Relaxed structures: R-3c AlF3(11-20) on P21/c La2SiO5(100)

3 cells of AlF3(11-20) on 2 of La2SiO5(100), with [2-201] along [001]; the film is strained by +3.7% and −2.1% in the plane and +0.8% along its normal. The learned potential PET-MAD placed the film on the substrate, for up to three pairs of terminations. DFT then relaxed up to 6 Å on each side of the interface, with the rest of the substrate held and the rest of the film rigid, and the same atoms of each slab alone.

The strained slab of R-3c AlF3(11-20) alone (48 Al and 144 F atoms), relaxed in r2SCAN+rVV10:
192
Lattice="7.0117 0 0 0 15.003 0 0 0 33.6" pbc="T T F"
F 2.497 2.453 6.951
F 5.171 4.055 7.011
F 2.497 7.365 7.002
F 5.165 8.943 6.959
F 2.492 12.377 6.993
F 5.17 14.004 6.983
F 0.32 3.192 8.006
F 0.334 8.2 8.01
F 0.33 13.197 8
Al 2.088 3.156 8.377
Al 5.568 3.258 8.39
Al 2.097 8.139 8.392
Al 5.578 8.236 8.381
Al 2.092 13.142 8.389
Al 5.577 13.253 8.385
F 3.835 13.199 8.948
F 3.828 3.195 8.952
F 3.838 8.194 8.954
F 5.819 1.696 9.226
F 1.834 4.704 9.232
F 5.835 6.685 9.229
F 1.847 9.7 9.23
F 5.828 11.699 9.229
F 1.842 14.702 9.226
F 1.757 2.122 9.758
F 5.917 4.261 9.787
F 1.752 7.132 9.788
F 5.911 9.27 9.765
F 1.755 12.127 9.78
F 5.913 14.27 9.776
F 3.831 5.695 10.349
F 3.834 0.698 10.353
F 3.835 10.704 10.352
Al 2.086 0.677 10.74
Al 5.581 0.719 10.741
Al 2.084 5.677 10.748
Al 5.58 5.716 10.748
Al 2.089 10.676 10.746
Al 5.583 10.718 10.742
F 0.328 0.7 11.155
F 0.326 5.693 11.169
F 0.33 10.693 11.156
F 5.29 2.189 11.718
F 2.379 4.208 11.724
F 5.29 7.186 11.723
F 2.385 9.207 11.723
F 5.293 12.19 11.719
F 2.38 14.215 11.725
F 2.382 1.72 12.185
F 5.282 4.679 12.196
F 2.384 6.715 12.194
F 5.28 9.671 12.184
F 2.382 11.717 12.193
F 5.285 14.671 12.182
F 0.329 3.199 12.738
F 0.329 8.197 12.736
F 0.328 13.199 12.737
Al 2.084 3.2 13.174
Al 5.589 3.192 13.174
Al 2.084 8.201 13.174
Al 5.589 8.193 13.174
Al 2.084 13.203 13.174
Al 5.589 13.194 13.174
F 3.836 3.188 13.625
F 3.836 8.189 13.625
F 3.836 13.19 13.625
F 5.91 1.713 14.149
F 1.744 4.678 14.147
F 5.91 6.714 14.149
F 1.744 9.679 14.147
F 5.91 11.715 14.149
F 1.744 14.68 14.147
F 1.754 2.171 14.605
F 5.9 4.228 14.609
F 1.754 7.172 14.605
F 5.9 9.229 14.609
F 1.754 12.173 14.605
F 5.9 14.23 14.609
F 3.84 0.688 15.144
F 3.84 5.689 15.144
F 3.84 10.69 15.144
Al 2.083 0.692 15.591
Al 5.59 0.7 15.591
Al 2.083 5.693 15.591
Al 5.59 5.701 15.591
Al 2.083 10.694 15.591
Al 5.59 10.702 15.591
F 0.331 0.688 16.042
F 0.331 5.689 16.042
F 0.331 10.69 16.042
F 5.25 2.177 16.564
F 2.405 4.213 16.566
F 5.25 7.178 16.564
F 2.405 9.214 16.566
F 5.25 12.179 16.564
F 2.405 14.215 16.566
F 2.394 1.727 17.026
F 5.26 4.671 17.023
F 2.394 6.728 17.026
F 5.26 9.672 17.023
F 2.394 11.729 17.026
F 5.26 14.674 17.023
F 0.334 3.188 17.561
F 0.334 8.189 17.561
F 0.334 13.19 17.561
Al 2.084 3.2 18.008
Al 5.589 3.192 18.008
Al 2.084 8.201 18.008
Al 5.589 8.193 18.008
Al 2.084 13.203 18.008
Al 5.589 13.194 18.008
F 3.836 3.188 18.459
F 3.836 8.189 18.459
F 3.836 13.19 18.459
F 5.91 1.713 18.983
F 1.744 4.678 18.982
F 5.91 6.714 18.983
F 1.744 9.679 18.982
F 5.91 11.715 18.983
F 1.744 14.68 18.982
F 1.754 2.171 19.44
F 5.9 4.228 19.443
F 1.754 7.172 19.44
F 5.9 9.229 19.443
F 1.754 12.173 19.44
F 5.9 14.23 19.443
F 3.84 0.688 19.978
F 3.84 5.689 19.978
F 3.84 10.69 19.978
Al 2.083 0.692 20.425
Al 5.59 0.7 20.425
Al 2.083 5.693 20.425
Al 5.59 5.701 20.425
Al 2.083 10.694 20.425
Al 5.59 10.702 20.425
F 0.331 0.688 20.876
F 0.331 5.689 20.876
F 0.331 10.69 20.876
F 5.291 2.184 21.406
F 2.39 4.217 21.418
F 5.291 7.185 21.406
F 2.39 9.218 21.418
F 5.291 12.186 21.406
F 2.39 14.219 21.418
F 2.385 1.705 21.875
F 5.288 4.695 21.886
F 2.385 6.706 21.875
F 5.288 9.696 21.886
F 2.385 11.707 21.875
F 5.288 14.697 21.886
F 0.331 3.198 22.444
F 0.331 8.199 22.444
F 0.331 13.2 22.444
Al 2.09 3.172 22.858
Al 5.584 3.22 22.855
Al 2.09 8.173 22.858
Al 5.584 8.221 22.855
Al 2.09 13.174 22.858
Al 5.584 13.222 22.855
F 3.837 3.189 23.251
F 3.837 8.191 23.251
F 3.837 13.191 23.251
F 5.907 1.768 23.833
F 5.907 6.769 23.833
F 5.907 11.77 23.833
F 1.769 4.605 23.866
F 1.769 9.606 23.866
F 1.769 14.607 23.866
F 1.838 2.189 24.365
F 5.836 4.189 24.367
F 1.838 7.19 24.365
F 5.836 9.19 24.367
F 1.838 12.191 24.365
F 5.836 14.191 24.367
F 3.837 0.67 24.665
F 3.837 5.671 24.665
F 3.837 10.672 24.665
Al 2.098 0.659 25.239
Al 5.577 0.736 25.222
Al 2.098 5.66 25.239
Al 5.577 5.737 25.222
Al 2.098 10.661 25.239
Al 5.577 10.738 25.222
F 0.328 0.676 25.596
F 0.328 5.677 25.596
F 0.328 10.678 25.596
F 2.502 0.162 26.747
F 5.19 1.431 26.66
F 2.502 5.163 26.747
F 5.19 6.432 26.66
F 2.502 10.164 26.747
F 5.19 11.433 26.66
